Relaxed structures: amorphous Hf oxynitride with 34% N

A learned potential made each cell by melting and quenching, and DFT then relaxed it at 0 K.

A cell of the glass, with its volume free (Hf38N22O43), relaxed in r2SCAN+rVV10:
103
Lattice="10.83 0 0 0 10.83 0 0 0 10.83" pbc="T T T"
O 5.433 4.827 0
O 7.526 5.91 0.036
O 5.38 0.537 0.242
O 2.565 0.793 0.219
Hf 9.08 1.804 0.43
Hf 0.475 4.984 0.735
Hf 3.677 4.953 0.727
O 6.242 8.223 0.743
O 0.793 9.82 0.786
O 2.064 6.576 0.858
N 10.611 3.052 0.988
N 7.417 3.157 0.968
N 9.739 6.251 1.21
Hf 10.483 8.185 1.248
O 7.607 0.286 1.312
Hf 5.901 1.835 1.729
O 4.354 3.33 1.843
Hf 8.112 5.016 2.023
O 4.409 6.434 2.025
O 9.804 0.834 2.103
O 3.647 9.478 2.134
Hf 1.949 10.561 2.212
O 1.871 1.832 2.393
Hf 5.271 8.389 2.514
O 1.298 5.089 2.745
O 1.246 8.246 2.718
O 9.348 8.908 2.801
N 7.095 6.59 3.01
Hf 10.82 2.283 3.102
Hf 2.567 6.711 3.098
O 4.503 1.291 3.242
Hf 8.437 10.803 3.326
Hf 3.185 2.864 3.538
N 9.49 4.046 3.472
O 7.005 1.436 3.585
O 6.747 4.016 3.554
N 6.564 9.447 3.78
Hf 5.492 5.555 3.897
O 3.573 4.843 3.978
N 0.743 10.719 4
Hf 8.172 7.836 4.15
N 4.382 7.505 4.315
Hf 0.281 8.739 4.397
O 9.377 1.476 4.504
Hf 0.15 5.102 4.499
N 1.203 3.127 4.714
Hf 8.062 3.127 4.841
N 9.885 6.968 4.905
Hf 5.486 0.973 5.017
N 1.687 6.728 5.028
O 9.178 9.743 5.15
O 3.899 2.364 5.511
O 4.116 10.371 5.495
Hf 5.37 8.804 5.563
Hf 10.428 0.373 5.997
N 5.587 5.531 5.956
O 7.225 7.879 6.04
N 6.491 2.409 6.11
Hf 3.358 6.394 6.248
O 8.366 4.541 6.276
O 0.846 9.041 6.338
Hf 2.048 2.728 6.497
O 6.729 10.552 6.472
O 1.5 0.753 6.635
O 0.15 4.943 6.619
Hf 0.254 7.019 6.847
O 9.252 1.989 6.894
Hf 5.149 3.793 7.041
O 4.015 8.234 6.979
N 3.193 4.401 7.131
Hf 2.707 9.988 7.092
Hf 7.294 6.097 7.171
Hf 7.991 9.178 7.552
O 9.743 10.22 7.741
Hf 7.384 1.506 7.776
O 9.336 7.466 7.763
N 1.985 6.789 7.895
Hf 9.881 3.801 7.993
O 3.997 0.377 8.12
N 1.006 2.933 8.336
O 5.919 5.275 8.433
O 5.968 2.71 8.665
O 8.382 5.123 8.675
Hf 1.934 4.81 8.784
N 6.991 7.787 8.771
O 7.317 10.647 8.944
N 2.002 9.652 9.015
O 8.476 2.636 9.26
N 10.752 5.232 9.483
Hf 10.769 9.904 9.56
O 3.661 6.066 9.733
Hf 9.174 6.721 9.833
Hf 2.354 7.699 9.753
Hf 7.021 4.04 9.893
N 10.422 0.953 10.026
Hf 5.655 6.877 10.026
O 4.26 8.561 10.048
Hf 3.839 10.572 9.953
O 0.31 7.779 10.063
Hf 1.209 2.124 10.375
N 9.066 8.915 10.61
N 2.168 3.955 10.661
Hf 7.228 9.73 10.721

A cell of the glass, with its volume free (Hf38N22O43), relaxed in r2SCAN+rVV10:
103
Lattice="10.9315 0 0 0 10.9315 0 0 0 10.9315" pbc="T T T"
Hf 10.767 5.972 0.042
Hf 8.143 1.481 0.052
Hf 3.797 6.656 0.073
O 7.711 7.377 0.136
Hf 7.36 5.047 0.264
O 4.763 8.391 0.427
Hf 4.442 2.307 0.538
N 6.802 2.982 0.56
Hf 10.523 10.117 0.588
O 10.671 1.226 0.839
N 0.306 4.016 0.792
N 5.634 5.912 0.993
O 3.208 4.989 1.189
O 2.654 7.729 1.62
Hf 6.437 7.765 1.721
N 3.967 0.695 1.928
Hf 3.815 9.555 1.889
N 0.207 6.363 2.022
O 8.553 4.574 2.061
O 5.948 9.74 2.148
O 8.515 1.666 2.192
O 5.048 3.214 2.317
O 10.152 9.297 2.318
Hf 10.401 2.636 2.41
Hf 1.655 4.711 2.456
O 1.711 2.685 2.572
Hf 7.132 3.148 2.669
Hf 0.94 8.132 2.725
O 1.81 10.05 2.675
Hf 4.742 5.17 2.788
N 7.967 7.217 3.11
Hf 2.233 0.97 3.419
Hf 9.563 5.921 3.395
N 5.331 7.072 3.506
Hf 5.612 0.268 3.568
O 10.895 1.217 3.679
O 10.9 4.278 3.753
N 3.11 4.925 3.997
Hf 8.803 8.91 3.952
O 6.394 4.587 4.139
N 4.191 9.76 4.144
O 6.559 1.972 4.179
O 2.021 7.88 4.398
N 7.499 10.438 4.38
O 8.874 2.977 4.46
N 10.549 7.69 4.471
Hf 9.046 0.901 4.744
N 3.839 1.506 4.684
Hf 3.96 7.847 4.796
Hf 6.854 6.55 5.048
O 10.064 10.114 5.278
Hf 3.451 3.46 5.371
N 8.917 5.533 5.406
O 1.663 0.136 5.61
Hf 0.967 9.169 5.63
O 1.527 3.12 5.739
Hf 7.177 3.221 5.828
Hf 10.36 3.842 5.808
N 7.993 8.131 5.802
Hf 3.725 10.816 6.05
Hf 9.759 7.172 6.335
O 5.266 7.377 6.269
N 7.675 1.202 6.444
O 10.368 1.663 6.397
O 3.082 8.862 6.513
Hf 7.329 9.976 6.659
O 5.321 2.967 6.776
O 6.651 5.19 6.801
O 0.221 5.534 6.825
O 3.366 4.758 6.976
N 8.799 3.487 7.25
N 5.409 10.499 7.177
Hf 1.339 1.678 7.255
O 0.455 8.366 7.367
N 3.232 1.083 7.783
Hf 8.995 1.424 7.967
Hf 4.712 8.311 8.041
Hf 1.735 5.194 8.074
O 8.799 10.208 8.091
Hf 5.059 4.739 8.185
Hf 8.316 5.202 8.163
O 8.99 7.11 8.245
Hf 5.367 1.418 8.278
N 1.053 3.403 8.488
O 6.642 8.602 8.511
O 0.734 0.691 8.94
N 4.241 6.475 8.965
O 3.126 9.186 9.083
O 7.206 1.327 9.176
O 6.745 4.92 9.316
Hf 1.159 8.4 9.308
O 4.676 3.207 9.425
Hf 8.392 8.63 9.578
Hf 2.762 0.232 9.662
O 9.483 2.306 9.803
N 1.499 6.428 9.787
O 4.715 0.685 10.124
O 9.151 5.169 10.082
Hf 0.588 2.569 10.33
N 10.38 8.295 10.403
O 2.499 1.974 10.776
O 1.521 9.917 10.83
O 8.586 10.364 10.867

A cell of the glass, with its volume free (Hf38N22O43), relaxed in r2SCAN+rVV10:
103
Lattice="10.9135 0 0 0 10.9135 0 0 0 10.9135" pbc="T T T"
O 7.054 2.325 0.109
Hf 6.68 9.014 0.217
O 10.077 9.73 0.204
Hf 9.12 2.873 0.335
O 0.391 7.349 0.335
O 8.3 7.691 0.321
O 2.496 2.924 0.425
N 10.842 1.656 0.501
O 2.827 10.718 0.547
N 5.543 10.731 0.611
Hf 5.401 4.186 0.811
O 2.942 8.148 1.012
O 4.037 5.74 1.076
Hf 8.016 5.703 1.063
N 4.765 2.309 1.59
Hf 1.871 6.343 1.686
Hf 9.932 8.2 1.666
Hf 10.121 0.218 1.903
Hf 6.471 1.195 1.858
O 8.498 1.475 1.878
Hf 1.185 2.81 1.918
Hf 4.149 9.74 1.984
N 9.441 4.037 2.088
N 5.791 8.332 2.081
N 0.643 9.64 2.146
N 6.433 5.099 2.352
O 8.59 9.535 2.526
O 8.777 6.816 2.688
N 1.205 4.718 2.769
Hf 5.057 6.603 2.817
O 0.377 7.233 3.021
O 10.718 1.716 3.157
O 5.076 0.178 3.29
N 2.334 1.994 3.399
O 3.046 6.61 3.354
Hf 4.318 2.158 3.62
Hf 10.154 5.461 3.625
N 6.584 2.382 3.656
Hf 8.834 2.656 3.739
N 3.231 9.33 3.854
O 4.329 4.21 3.984
Hf 7.565 8.343 4.008
Hf 1.293 8.948 4.032
O 8.687 0.687 4.442
O 8.436 4.764 4.356
Hf 6.511 4.363 4.511
Hf 2.5 4.953 4.52
N 6.189 6.796 4.557
Hf 0.857 1.764 4.919
O 0.601 10.651 4.867
O 10.334 3.227 5.124
O 9.038 7.626 5.146
O 6.465 9.709 5.126
O 0.482 5.686 5.323
Hf 7.01 0.88 5.378
Hf 4.312 10.014 5.372
O 4.825 1.179 5.686
O 7.662 2.872 5.687
O 1.999 3.356 5.722
O 3.307 6.122 6.033
N 1.115 8.353 6.213
O 5.596 4.647 6.303
Hf 5.322 6.675 6.347
O 2.74 10.808 6.599
Hf 10.266 7.243 6.686
O 4.285 8.447 6.703
Hf 0.491 4.192 6.905
Hf 0.584 10.365 6.968
N 0.159 1.588 7.089
O 9.738 9.366 7.168
O 7.677 0.88 7.285
Hf 8.825 2.777 7.294
N 9.499 4.803 7.373
Hf 2.514 7.47 7.369
Hf 3.711 1.492 7.516
O 3.699 3.47 7.729
O 1.029 6.101 7.792
O 6.514 6.344 7.91
N 7.267 3.425 8.434
Hf 5.484 4.385 8.389
N 9.622 7.228 8.741
Hf 8.146 5.508 8.82
O 3.831 5.839 8.752
N 5.069 0.962 8.856
N 0.723 3.749 8.966
N 0.539 10.304 9.09
Hf 7.035 1.219 9.188
O 2.5 1.631 9.197
Hf 9.476 9.258 9.165
Hf 0.392 1.595 9.254
O 9.236 1.895 9.282
O 2.46 8.176 9.34
Hf 2.646 3.931 9.548
Hf 0.085 5.829 9.683
O 7.739 10.189 9.709
O 5.421 8.199 9.948
O 4.613 3.369 10.018
Hf 3.903 7.08 10.323
N 6.586 5.289 10.43
N 9.353 4.905 10.481
O 1.96 5.58 10.637
Hf 4.019 1.319 10.733
Hf 1.375 9.398 10.89
